Relaxed structures from a DFT study of Ge on Si's site at the 90° Shockley partial in Si (Fd-3m)

They can include metastable forms and reference structures, such as a clean host or a free molecule. Learned potentials proposed many of the starting structures, and made any amorphous part.

The defect in the dipole's cell (GeSi575), relaxed in r2SCAN:
576
Lattice="18.8602 -18.9094 0.0129 21.0645 18.9094 -0.0214 0 0 15.3992" pbc="T T T"
Si 19.642 -16.15 0.018
Si 21.829 -15.348 0.019
Si 15.073 -12.995 0.014
Si 21.739 -12.991 0.014
Si 17.294 -12.201 0.017
Si 23.923 -12.161 0.012
Si 10.547 -9.859 0.014
Si 17.263 -9.835 0.013
Si 23.899 -9.82 0.009
Si 19.488 -9.051 0.011
Si 19.519 -6.691 0.012
Si 26.127 -6.699 0.001
Si 8.258 -5.883 0.01
Si 15.07 -5.895 0.005
Si 21.747 -5.902 0.008
Si 28.34 -5.932 0.023
Si 28.384 -3.587 0.031
Si 15.168 -3.529 0.004
Si 21.852 -3.543 0.009
Si 3.679 -2.758 0.02
Si 17.442 -2.755 0.005
Si 24.086 -2.754 0.001
Si 17.738 -0.406 0.013
Si 1.082 0.396 0.03
Si 19.977 0.398 -0.005
Si 20.259 2.748 0.006
Si 7.34 2.791 0.001
Si 13.744 2.895 0.017
Si 29.323 3.431 0.04
Si 22.509 3.543 0.006
Si 36.235 3.55 0
Si 15.953 3.605 0.007
Si 29.361 5.829 0.022
Si 16.015 5.941 0.01
Si 22.617 5.902 0.004
Si 18.226 6.711 0.003
Si 24.861 6.677 0.007
Si 31.607 6.651 -0.005
Si 24.892 9.044 0.003
Si 11.643 9.062 -0.009
Si 18.247 9.057 0.005
Si 13.849 9.826 0.026
Si 20.456 9.848 -0.001
Si 27.127 9.828 0.014
Si 20.421 12.204 -0.004
Si 27.102 12.204 0.001
Si 16.02 12.941 -0.011
Si 22.63 12.994 -0.005
Si 22.536 15.353 -0.007
Si 18.105 16.131 -0.011
Si 3.348 -0.398 0.081
Si 7.63 0.428 0.071
Si 13.826 12.158 0.058
Si 30.598 -2.854 0.158
Si 13.349 0.613 0.263
Si 31.136 -0.609 0.663
Si 11.135 0.617 1.254
Si 33.341 -0.602 1.662
Si 11.719 -3.423 1.806
Si 10.578 2.868 1.76
Si 16.325 -16.147 1.942
Si 18.526 -15.345 1.944
Si 18.423 -12.988 1.939
Si 25.024 -12.959 1.923
Si 13.901 -12.247 1.938
Si 20.631 -12.198 1.937
Si 13.896 -9.856 1.93
Si 20.598 -9.842 1.933
Si 27.187 -9.819 1.907
Si 16.135 -9.058 1.939
Si 29.405 -9.095 1.926
Si 9.43 -9.04 1.943
Si 22.806 -9.043 1.935
Si 29.401 -6.776 1.933
Si 16.168 -6.683 1.941
Si 22.834 -6.693 1.932
Si 9.434 -6.635 1.93
Si 18.415 -5.905 1.938
Si 25.049 -5.911 1.926
Si 11.687 -5.823 1.869
Si 25.137 -3.56 1.928
Si 4.833 -3.535 1.949
Si 18.519 -3.542 1.94
Si 33.749 -2.893 1.929
Si 20.77 -2.751 1.931
Si 14.057 -2.7 1.908
Si 21.046 -0.399 1.913
Si 27.603 -0.434 1.884
Si 23.317 0.39 1.864
Si 37.709 0.401 1.914
Si 23.619 2.739 1.919
Si 4.076 2.76 1.934
Si 16.966 2.756 1.937
Ge 32.727 3.383 1.928
Si 19.193 3.547 1.933
Si 25.913 3.489 1.915
Si 6.227 3.608 1.905
Si 12.712 3.73 1.921
Si 32.72 5.837 1.921
Si 19.297 5.902 1.929
Si 25.988 5.867 1.921
Si 12.735 6.038 1.931
Si 14.95 6.739 1.935
Si 21.521 6.697 1.928
Si 8.342 6.768 1.862
Si 28.266 9.029 1.938
Si 14.953 9.067 1.946
Si 21.555 9.057 1.927
Si 17.152 9.848 1.93
Si 23.78 9.845 1.926
Si 17.117 12.191 1.928
Si 23.755 12.21 1.924
Si 19.309 12.987 1.923
Si 25.978 13.008 1.927
Si 19.212 15.337 1.915
Si 21.396 16.142 1.916
Si 21.081 18.501 1.926
Si 31.593 -6.01 2.021
Si 27.353 -2.79 1.958
Si 7.057 -2.706 1.956
Si 14.529 -0.372 2.01
Si 4.479 0.414 2.001
Si 16.747 0.402 1.961
Si 30.342 2.635 2.031
Si 28.249 6.629 1.96
Si 31.575 -3.685 2.091
Si 6.792 -0.339 2.107
Si 29.798 0.329 2.322
Si 11.234 -0.341 3.462
Si 34.258 0.33 3.683
Si 9.468 3.684 3.695
Si 26.089 -9.07 3.839
Si 12.776 -9.029 3.847
Si 12.792 -6.63 3.825
Si 24.074 -2.76 3.849
Si 10.659 -2.648 3.754
Si 24.292 -0.405 3.825
Si 36.569 -0.42 3.786
Si 1.103 0.404 3.846
Si 26.51 0.368 3.777
Si 13.685 2.783 3.828
Si 22.522 3.54 3.845
Si 36.218 3.532 3.841
Si 22.628 5.904 3.848
Si 9.45 6.008 3.764
Si 24.875 6.682 3.844
Si 24.91 9.059 3.846
Si 20.413 12.194 3.848
Si 27.146 12.252 3.847
Si 22.62 12.984 3.846
Si 22.518 15.341 3.841
Si 18.109 16.143 3.839
Si 19.648 -16.146 3.869
Si 21.833 -15.342 3.87
Si 15.065 -13.011 3.859
Si 21.735 -12.992 3.862
Si 17.289 -12.213 3.861
Si 23.926 -12.194 3.858
Si 10.546 -9.865 3.866
Si 23.89 -9.851 3.856
Si 17.263 -9.848 3.859
Si 19.488 -9.06 3.858
Si 19.521 -6.7 3.857
Si 26.092 -6.743 3.85
Si 28.307 -6.041 3.855
Si 15.054 -5.868 3.864
Si 21.745 -5.905 3.856
Si 8.321 -5.803 3.864
Si 28.329 -3.734 3.864
Si 34.817 -3.611 3.88
Si 15.127 -3.492 3.87
Si 21.848 -3.55 3.852
Si 8.31 -3.388 3.854
Si 3.654 -2.767 3.865
Si 17.421 -2.742 3.867
Si 3.335 -0.406 3.87
Si 17.723 -0.393 3.922
Si 13.43 0.426 3.901
Si 19.995 0.397 3.872
Si 20.271 2.748 3.855
Si 26.978 2.697 3.88
Si 34.005 2.691 3.855
Si 7.295 2.893 3.857
Si 15.901 3.554 3.857
Si 29.355 5.821 3.915
Si 15.992 5.906 3.859
Si 31.606 6.642 3.859
Si 18.208 6.688 3.853
Si 11.642 6.773 3.852
Si 18.237 9.038 3.851
Si 11.638 9.093 3.859
Si 13.856 9.817 3.878
Si 20.445 9.838 3.852
Si 27.15 9.859 3.855
Si 13.841 12.139 3.91
Si 16.019 12.956 3.862
Si 30.464 -2.872 4.026
Si 29.313 3.422 3.985
Si 7.703 0.603 4.123
Si 29.905 -0.622 4.532
Si 9.907 0.608 5.124
Si 27.691 -0.617 5.523
Si 10.445 2.852 5.628
Si 11.709 -3.433 5.739
Si 33.413 -0.435 5.716
Si 37.698 0.394 5.706
Si 8.356 6.748 5.714
Si 21.103 18.509 5.743
Si 16.306 -16.155 5.79
Si 18.512 -15.356 5.794
Si 18.414 -12.998 5.79
Si 25.023 -12.944 5.796
Si 13.941 -12.206 5.784
Si 20.622 -12.208 5.789
Si 20.587 -9.852 5.786
Si 13.915 -9.83 5.77
Si 27.194 -9.829 5.76
Si 22.795 -9.06 5.78
Si 29.399 -9.065 5.795
Si 9.428 -9.044 5.792
Si 16.15 -9.047 5.782
Si 16.18 -6.68 5.778
Si 22.816 -6.714 5.782
Si 29.396 -6.744 5.803
Si 9.433 -6.643 5.787
Si 31.601 -6.003 5.844
Si 18.425 -5.905 5.781
Si 25.027 -5.944 5.776
Si 11.68 -5.83 5.764
Si 4.818 -3.552 5.78
Si 25.088 -3.609 5.778
Si 18.532 -3.547 5.779
Si 27.297 -2.899 5.769
Si 20.782 -2.751 5.779
Si 33.703 -2.797 5.785
Si 7.027 -2.709 5.771
Si 14.017 -2.694 5.818
Si 21.063 -0.401 5.791
Si 4.318 0.408 5.822
Si 16.589 0.408 5.845
Si 23.301 0.403 5.773
Si 16.954 2.75 5.785
Si 4.08 2.772 5.783
Si 23.596 2.752 5.782
Si 19.189 3.539 5.777
Si 25.869 3.527 5.783
Si 32.86 3.506 5.792
Si 6.236 3.63 5.8
Si 12.658 3.584 5.754
Si 12.703 5.929 5.762
Si 19.295 5.898 5.777
Si 25.972 5.893 5.78
Si 32.785 5.88 5.774
Si 14.915 6.696 5.785
Si 21.523 6.688 5.774
Si 28.228 6.664 5.81
Si 14.936 9.035 5.8
Si 21.555 9.048 5.774
Si 28.257 9.05 5.787
Si 17.144 9.816 5.777
Si 23.78 9.833 5.772
Si 17.12 12.158 5.773
Si 23.75 12.198 5.768
Si 19.305 12.986 5.772
Si 25.971 12.993 5.77
Si 19.215 15.343 5.767
Si 21.403 16.146 5.767
Si 31.578 -3.681 5.898
Si 6.527 -0.374 5.883
Si 14.266 -0.333 5.947
Si 30.635 2.677 5.888
Si 31.229 0.369 6.174
Si 9.814 -0.373 7.309
Si 26.775 0.33 7.539
Si 10.407 -2.681 7.596
Si 24.452 -0.411 7.64
Si 34.517 0.37 7.602
Si 9.465 3.676 7.587
Si 9.442 5.999 7.641
Si 19.644 -16.15 7.719
Si 21.831 -15.348 7.719
Si 15.072 -12.996 7.714
Si 21.739 -12.99 7.713
Si 17.293 -12.202 7.716
Si 23.923 -12.161 7.712
Si 10.549 -9.865 7.716
Si 17.262 -9.836 7.712
Si 23.899 -9.819 7.708
Si 12.785 -9.052 7.697
Si 19.488 -9.052 7.711
Si 26.106 -9.038 7.685
Si 12.814 -6.666 7.675
Si 19.519 -6.691 7.711
Si 26.127 -6.699 7.7
Si 8.258 -5.882 7.711
Si 15.07 -5.896 7.705
Si 21.747 -5.902 7.708
Si 28.339 -5.932 7.723
Si 28.384 -3.587 7.731
Si 34.807 -3.635 7.685
Si 8.184 -3.509 7.699
Si 15.168 -3.53 7.704
Si 21.852 -3.543 7.709
Si 3.679 -2.758 7.72
Si 17.442 -2.756 7.705
Si 24.087 -2.753 7.701
Si 17.738 -0.406 7.713
Si 36.726 -0.411 7.663
Si 1.083 0.396 7.73
Si 19.977 0.398 7.695
Si 20.258 2.748 7.706
Si 27.024 2.692 7.667
Si 34.017 2.705 7.717
Si 7.34 2.791 7.701
Si 13.744 2.895 7.716
Si 29.333 3.43 7.745
Si 22.507 3.543 7.707
Si 36.227 3.548 7.705
Si 15.953 3.605 7.707
Si 29.362 5.828 7.721
Si 16.015 5.941 7.709
Si 22.616 5.902 7.704
Si 31.609 6.643 7.698
Si 11.646 6.74 7.683
Si 18.226 6.711 7.703
Si 24.861 6.677 7.707
Si 24.892 9.044 7.703
Si 11.643 9.062 7.691
Si 18.247 9.057 7.705
Si 13.849 9.825 7.725
Si 20.455 9.849 7.699
Si 27.127 9.828 7.714
Si 20.421 12.204 7.696
Si 27.102 12.204 7.701
Si 16.02 12.94 7.689
Si 22.63 12.994 7.695
Si 22.536 15.353 7.693
Si 18.104 16.133 7.689
Si 3.348 -0.398 7.781
Si 7.63 0.428 7.771
Si 13.826 12.158 7.758
Si 30.597 -2.855 7.857
Si 13.349 0.613 7.963
Si 31.136 -0.611 8.361
Si 11.135 0.617 8.954
Si 33.34 -0.607 9.361
Si 11.719 -3.424 9.505
Si 10.578 2.868 9.459
Si 16.326 -16.146 9.642
Si 18.527 -15.344 9.644
Si 18.424 -12.988 9.638
Si 25.025 -12.959 9.623
Si 13.897 -12.255 9.638
Si 20.631 -12.197 9.637
Si 13.893 -9.862 9.63
Si 20.598 -9.841 9.633
Si 27.187 -9.819 9.607
Si 16.133 -9.062 9.639
Si 29.405 -9.096 9.626
Si 9.431 -9.041 9.643
Si 22.806 -9.042 9.634
Si 29.4 -6.776 9.633
Si 16.166 -6.686 9.641
Si 22.834 -6.692 9.632
Si 9.434 -6.636 9.63
Si 18.414 -5.907 9.637
Si 25.05 -5.909 9.626
Si 11.686 -5.823 9.569
Si 25.14 -3.557 9.628
Si 4.833 -3.535 9.649
Si 18.518 -3.543 9.64
Si 33.748 -2.897 9.628
Si 20.769 -2.751 9.63
Si 14.057 -2.701 9.608
Si 21.046 -0.4 9.613
Si 27.611 -0.429 9.584
Si 23.318 0.39 9.563
Si 37.709 0.402 9.614
Si 23.62 2.739 9.618
Si 4.078 2.761 9.633
Si 16.965 2.756 9.637
Si 32.733 3.385 9.63
Si 19.191 3.547 9.633
Si 25.914 3.489 9.615
Si 6.228 3.608 9.605
Si 12.712 3.73 9.621
Si 32.721 5.801 9.62
Si 19.296 5.902 9.629
Si 25.988 5.866 9.621
Si 12.735 6.037 9.631
Si 14.949 6.739 9.635
Si 21.521 6.697 9.628
Si 8.342 6.768 9.562
Si 28.267 9.028 9.638
Si 14.953 9.066 9.646
Si 21.555 9.057 9.627
Si 17.153 9.847 9.629
Si 23.78 9.845 9.626
Si 17.117 12.19 9.627
Si 23.755 12.21 9.623
Si 19.309 12.988 9.622
Si 25.978 13.008 9.626
Si 19.211 15.338 9.615
Si 21.396 16.142 9.616
Si 21.081 18.501 9.626
Si 31.593 -6.011 9.721
Si 27.357 -2.786 9.657
Si 7.056 -2.705 9.656
Si 14.529 -0.372 9.709
Si 4.48 0.414 9.7
Si 16.747 0.402 9.661
Si 30.384 2.645 9.731
Si 28.25 6.628 9.66
Si 31.574 -3.687 9.79
Si 6.792 -0.339 9.806
Si 29.809 0.338 10.022
Si 11.234 -0.341 11.162
Si 34.251 0.335 11.377
Si 9.469 3.684 11.395
Si 26.089 -9.07 11.539
Si 12.776 -9.031 11.546
Si 26.093 -6.742 11.55
Si 12.792 -6.631 11.524
Si 24.075 -2.759 11.548
Si 10.658 -2.648 11.453
Si 24.294 -0.405 11.524
Si 36.565 -0.417 11.484
Si 1.104 0.404 11.545
Si 26.512 0.369 11.475
Si 33.987 2.703 11.524
Si 13.685 2.783 11.527
Si 22.521 3.54 11.543
Si 36.211 3.531 11.535
Si 22.628 5.904 11.547
Si 9.45 6.008 11.464
Si 24.875 6.682 11.543
Si 24.91 9.059 11.545
Si 20.413 12.194 11.548
Si 27.146 12.252 11.546
Si 22.62 12.984 11.546
Si 22.519 15.341 11.54
Si 18.107 16.145 11.538
Si 19.651 -16.146 11.567
Si 21.835 -15.342 11.569
Si 15.065 -13.011 11.558
Si 21.735 -12.991 11.562
Si 17.289 -12.214 11.561
Si 23.927 -12.194 11.557
Si 10.547 -9.871 11.563
Si 23.89 -9.851 11.555
Si 17.263 -9.848 11.559
Si 19.488 -9.06 11.558
Si 19.521 -6.7 11.556
Si 28.308 -6.041 11.554
Si 15.054 -5.869 11.564
Si 21.745 -5.905 11.556
Si 8.321 -5.802 11.563
Si 28.33 -3.733 11.564
Si 34.817 -3.613 11.579
Si 15.127 -3.492 11.569
Si 21.849 -3.55 11.552
Si 8.31 -3.387 11.554
Si 3.654 -2.767 11.564
Si 17.421 -2.742 11.566
Si 3.335 -0.406 11.57
Si 17.723 -0.393 11.621
Si 13.43 0.426 11.601
Si 19.994 0.396 11.572
Si 20.27 2.748 11.554
Si 26.984 2.697 11.576
Si 7.295 2.893 11.556
Si 15.901 3.554 11.557
Si 29.356 5.82 11.615
Si 15.992 5.906 11.559
Si 31.608 6.634 11.554
Si 18.208 6.688 11.553
Si 11.642 6.773 11.552
Si 18.237 9.038 11.55
Si 11.638 9.093 11.559
Si 13.856 9.816 11.578
Si 20.445 9.838 11.552
Si 27.149 9.859 11.554
Si 13.84 12.139 11.61
Si 16.019 12.955 11.562
Si 30.464 -2.871 11.725
Si 29.323 3.42 11.679
Si 7.704 0.603 11.823
Si 29.907 -0.62 12.231
Si 9.907 0.608 12.824
Si 27.692 -0.616 13.222
Si 10.445 2.852 13.328
Si 11.709 -3.433 13.438
Si 33.413 -0.436 13.411
Si 37.698 0.394 13.403
Si 8.357 6.748 13.414
Si 21.103 18.509 13.442
Si 16.306 -16.155 13.483
Si 18.513 -15.356 13.49
Si 18.414 -12.997 13.489
Si 25.023 -12.944 13.496
Si 13.941 -12.206 13.483
Si 20.622 -12.207 13.488
Si 20.588 -9.852 13.486
Si 13.915 -9.83 13.47
Si 27.194 -9.829 13.46
Si 22.795 -9.06 13.48
Si 29.399 -9.065 13.494
Si 9.428 -9.044 13.487
Si 16.151 -9.047 13.481
Si 16.18 -6.68 13.478
Si 22.816 -6.714 13.481
Si 29.396 -6.744 13.502
Si 9.433 -6.643 13.484
Si 31.601 -6.002 13.544
Si 18.425 -5.905 13.48
Si 25.027 -5.944 13.475
Si 11.68 -5.831 13.463
Si 4.818 -3.552 13.48
Si 25.088 -3.609 13.478
Si 18.532 -3.546 13.479
Si 27.298 -2.898 13.468
Si 20.782 -2.751 13.479
Si 33.703 -2.797 13.482
Si 7.027 -2.709 13.47
Si 14.017 -2.695 13.518
Si 21.063 -0.401 13.49
Si 4.318 0.408 13.521
Si 16.589 0.408 13.545
Si 23.301 0.403 13.471
Si 16.954 2.75 13.484
Si 4.08 2.772 13.482
Si 23.596 2.752 13.479
Si 19.189 3.539 13.476
Si 25.869 3.526 13.478
Si 32.86 3.506 13.478
Si 6.236 3.63 13.5
Si 12.658 3.584 13.454
Si 12.703 5.929 13.462
Si 19.295 5.898 13.477
Si 25.971 5.893 13.479
Si 32.785 5.881 13.474
Si 14.915 6.696 13.485
Si 21.523 6.688 13.473
Si 28.228 6.664 13.509
Si 14.936 9.035 13.499
Si 21.555 9.048 13.473
Si 28.257 9.05 13.486
Si 17.144 9.816 13.476
Si 23.78 9.833 13.472
Si 17.12 12.158 13.473
Si 23.75 12.198 13.468
Si 19.305 12.986 13.471
Si 25.971 12.993 13.47
Si 19.215 15.343 13.465
Si 21.403 16.146 13.466
Si 31.577 -3.68 13.598
Si 6.527 -0.374 13.583
Si 14.266 -0.333 13.646
Si 30.636 2.677 13.589
Si 31.23 0.369 13.876
Si 9.814 -0.373 15.009
Si 26.773 0.33 15.237
Si 10.408 -2.681 15.296
Si 24.451 -0.411 15.339
Si 34.521 0.363 15.295
Si 9.464 3.676 15.287
Si 9.442 5.999 15.341
Si 12.785 -9.05 15.397
Si 26.106 -9.038 15.385
Si 12.814 -6.665 15.374
Si 34.807 -3.633 15.384
Si 8.184 -3.509 15.398
Si 36.729 -0.415 15.361
Si 27.017 2.692 15.363
Si 34.037 2.696 15.383
Si 11.646 6.74 15.382
